Relaxed structures: R-3m Bi(0001) on Pm-3m YMg(100)

5 cells of Bi(0001) on 6 of YMg(100), with [10-10] along [010]; the film is strained by +0.9% and −2.9% in the plane and +1.7% along its normal. The learned potential PET-MAD placed the film on the substrate, for up to three pairs of terminations. DFT then relaxed up to 6 Å on each side of the interface, with the rest of the substrate held and the rest of the film rigid, and the same atoms of each slab alone.

The interface (Bi30Mg24Y24), relaxed in r2SCAN+rVV10:
78
Lattice="-7.6049 0 0 -3.8025 -11.4074 0 0 0 38.4" pbc="T T F"
Mg -9.507 -9.507 6.521
Mg -5.704 -9.507 6.521
Mg -5.704 -5.704 6.521
Mg -1.902 -5.704 6.521
Mg -5.704 -1.902 6.521
Mg -1.902 -1.902 6.521
Y -7.607 -7.605 8.465
Y -3.805 -7.605 8.465
Y -7.607 -3.803 8.465
Y -3.805 -3.803 8.465
Y -3.805 0 8.465
Y -0.002 0 8.465
Mg -9.505 -9.507 10.376
Mg -5.702 -9.507 10.376
Mg -9.505 -5.704 10.376
Mg -5.702 -5.704 10.376
Mg -5.702 -1.902 10.376
Mg -1.9 -1.902 10.376
Y -7.605 -7.605 12.249
Y -3.803 -7.605 12.249
Y -7.605 -3.803 12.249
Y -3.803 -3.803 12.249
Y -3.803 0 12.249
Y 0 0 12.249
Mg -9.506 -9.506 14.15
Mg -5.704 -9.506 14.15
Mg -5.704 -5.704 14.15
Mg -1.901 -5.704 14.15
Mg -5.704 -1.901 14.15
Mg -1.901 -1.901 14.15
Y -7.608 -7.58 16.023
Y -3.796 -7.632 16.008
Y -0.013 -0.008 16.039
Y -7.572 -11.377 16.056
Y -7.594 -3.815 16.052
Y -3.825 -3.846 16.061
Mg -1.981 -1.974 17.84
Mg -5.728 -9.401 17.878
Mg -5.672 -5.788 17.87
Mg -5.644 -1.834 17.884
Mg -9.484 -9.451 17.951
Mg -1.953 -5.803 18.027
Y -7.518 -3.82 19.706
Y -0.203 -0.058 19.713
Y -3.929 -3.699 19.928
Y -7.477 -11.397 19.959
Y -7.465 -7.627 20.15
Y -4.104 -7.445 20.246
Bi -9.671 -9.507 20.918
Bi -1.901 -5.551 21.119
Bi -5.866 -1.743 21.382
Bi -1.714 -2.026 21.826
Bi -5.35 -9.996 22.227
Bi -5.905 -5.48 22.235
Bi -4.099 -3.094 23.383
Bi -8.105 -10.29 23.454
Bi -8.436 -7.171 23.548
Bi -4.045 -7.529 23.631
Bi -10.489 -9.849 26.027
Bi -2.866 -5.281 25.991
Bi -6.683 -3.011 26.008
Bi -2.868 -0.72 26.002
Bi -6.586 -7.574 26.052
Bi -5.436 -9.855 27.661
Bi -9.239 -7.573 27.661
Bi -5.436 -5.292 27.661
Bi -1.634 -3.01 27.661
Bi -5.436 -0.729 27.661
Bi -8.038 -9.84 30.233
Bi -4.236 -7.559 30.233
Bi -8.038 -5.277 30.233
Bi -4.236 -2.996 30.233
Bi -0.433 -0.714 30.233
Bi -10.608 -9.843 31.858
Bi -6.806 -7.562 31.858
Bi -3.003 -5.28 31.858
Bi -6.806 -2.999 31.858
Bi -3.003 -0.717 31.858

The strained slab of R-3m Bi(0001) alone (Bi30), relaxed in r2SCAN+rVV10:
30
Lattice="-7.6049 0 0 -3.8025 -11.4074 0 0 0 23.04" pbc="T T F"
Bi -5.336 -9.904 6.543
Bi -9.139 -7.623 6.543
Bi -5.336 -5.341 6.543
Bi -1.533 -3.06 6.543
Bi -5.336 -0.779 6.543
Bi -7.905 -9.904 8.178
Bi -4.102 -7.622 8.178
Bi -7.905 -5.34 8.178
Bi -4.102 -3.059 8.178
Bi -0.3 -0.778 8.178
Bi -10.51 -9.897 10.698
Bi -6.707 -7.616 10.698
Bi -2.905 -5.334 10.698
Bi -6.707 -3.053 10.698
Bi -2.905 -0.771 10.698
Bi -5.475 -9.898 12.322
Bi -9.278 -7.617 12.322
Bi -5.475 -5.335 12.322
Bi -1.673 -3.054 12.322
Bi -5.475 -0.772 12.322
Bi -8.077 -9.884 14.894
Bi -4.275 -7.602 14.894
Bi -8.077 -5.321 14.894
Bi -4.275 -3.039 14.894
Bi -0.473 -0.758 14.894
Bi -10.647 -9.887 16.519
Bi -6.845 -7.605 16.519
Bi -3.042 -5.324 16.519
Bi -6.845 -3.042 16.519
Bi -3.042 -0.761 16.519

The interface (Bi30Mg24Y24), relaxed in r2SCAN+rVV10:
78
Lattice="-7.6049 0 0 -3.8025 -11.4074 0 0 0 38.4" pbc="T T F"
Y -7.608 -11.405 6.701
Y -3.805 -11.405 6.701
Y -7.608 -7.603 6.701
Y -3.805 -7.603 6.701
Y -7.608 -3.8 6.701
Y -3.805 -3.8 6.701
Mg -9.507 -9.503 8.528
Mg -5.704 -9.503 8.528
Mg -5.704 -5.701 8.528
Mg -1.902 -5.701 8.528
Mg -5.704 -1.898 8.528
Mg -1.902 -1.898 8.528
Y -7.609 -11.405 10.425
Y -3.806 -11.405 10.425
Y -7.609 -7.602 10.425
Y -3.806 -7.602 10.425
Y -7.609 -3.8 10.425
Y -3.807 -3.8 10.425
Mg -9.506 -9.506 12.318
Mg -5.704 -9.506 12.318
Mg -5.704 -5.704 12.318
Mg -1.901 -5.704 12.318
Mg -5.704 -1.901 12.318
Mg -1.901 -1.901 12.318
Y -7.605 -7.605 14.219
Y -3.803 -7.605 14.219
Y -7.605 -3.803 14.219
Y -3.803 -3.803 14.219
Y -3.803 0 14.219
Y 0 0 14.219
Mg -9.627 -9.508 16.03
Mg -5.587 -9.508 16.054
Mg -5.665 -5.689 16.107
Mg -1.964 -5.687 16.116
Mg -5.766 -1.92 16.11
Mg -1.863 -1.91 16.1
Y -7.622 -11.34 17.745
Y -7.622 -7.681 17.756
Y -7.651 -3.845 18.032
Y -11.388 -11.399 18.125
Y -3.788 -7.62 18.107
Y -3.851 -3.745 18.071
Mg -5.912 -9.521 19.942
Mg -9.283 -5.958 20.038
Mg -6.122 -6.027 20.117
Mg -5.451 -1.589 20.064
Mg -2.339 -1.525 20.129
Mg -9.126 -9.525 20.205
Bi -7.952 -3.534 21.131
Bi -4.167 -4.01 21.22
Bi -3.714 -7.622 21.414
Bi -11.291 -11.395 21.56
Bi -6.956 -9.464 22.694
Bi -6.588 -6.346 23.089
Bi -2.882 -1.189 23.071
Bi -1.93 -5.303 23.159
Bi -5.824 -2.217 23.212
Bi -9.852 -9.441 23.459
Bi -5.09 -9.421 25.814
Bi -5.103 -4.883 25.773
Bi -1.309 -2.56 25.771
Bi -8.872 -7.146 25.87
Bi -5.075 -0.288 25.859
Bi -7.653 -9.422 27.465
Bi -3.85 -7.141 27.465
Bi -7.653 -4.859 27.465
Bi -3.85 -2.578 27.465
Bi -7.653 -0.296 27.465
Bi -10.255 -9.408 30.037
Bi -6.452 -7.126 30.037
Bi -2.65 -4.845 30.037
Bi -6.452 -2.563 30.037
Bi -2.65 -0.282 30.037
Bi -5.219 -9.411 31.662
Bi -9.022 -7.129 31.662
Bi -5.219 -4.848 31.662
Bi -1.417 -2.566 31.662
Bi -5.219 -0.285 31.662
